Relaxed crystal structures

Zn3TeS2 (I-4m2), relaxed in r2SCAN+rVV10:
{"group": "I-4m2", "cell": {"a": 3.991, "c": 16.641}, "sites": [["Zn", "2a", 0, 0, 0], ["Zn", "4e", 0, 0, 0.3483], ["Te", "2d", 0, 0.5, 0.75], ["S", "4f", 0, 0.5, 0.0755]]}
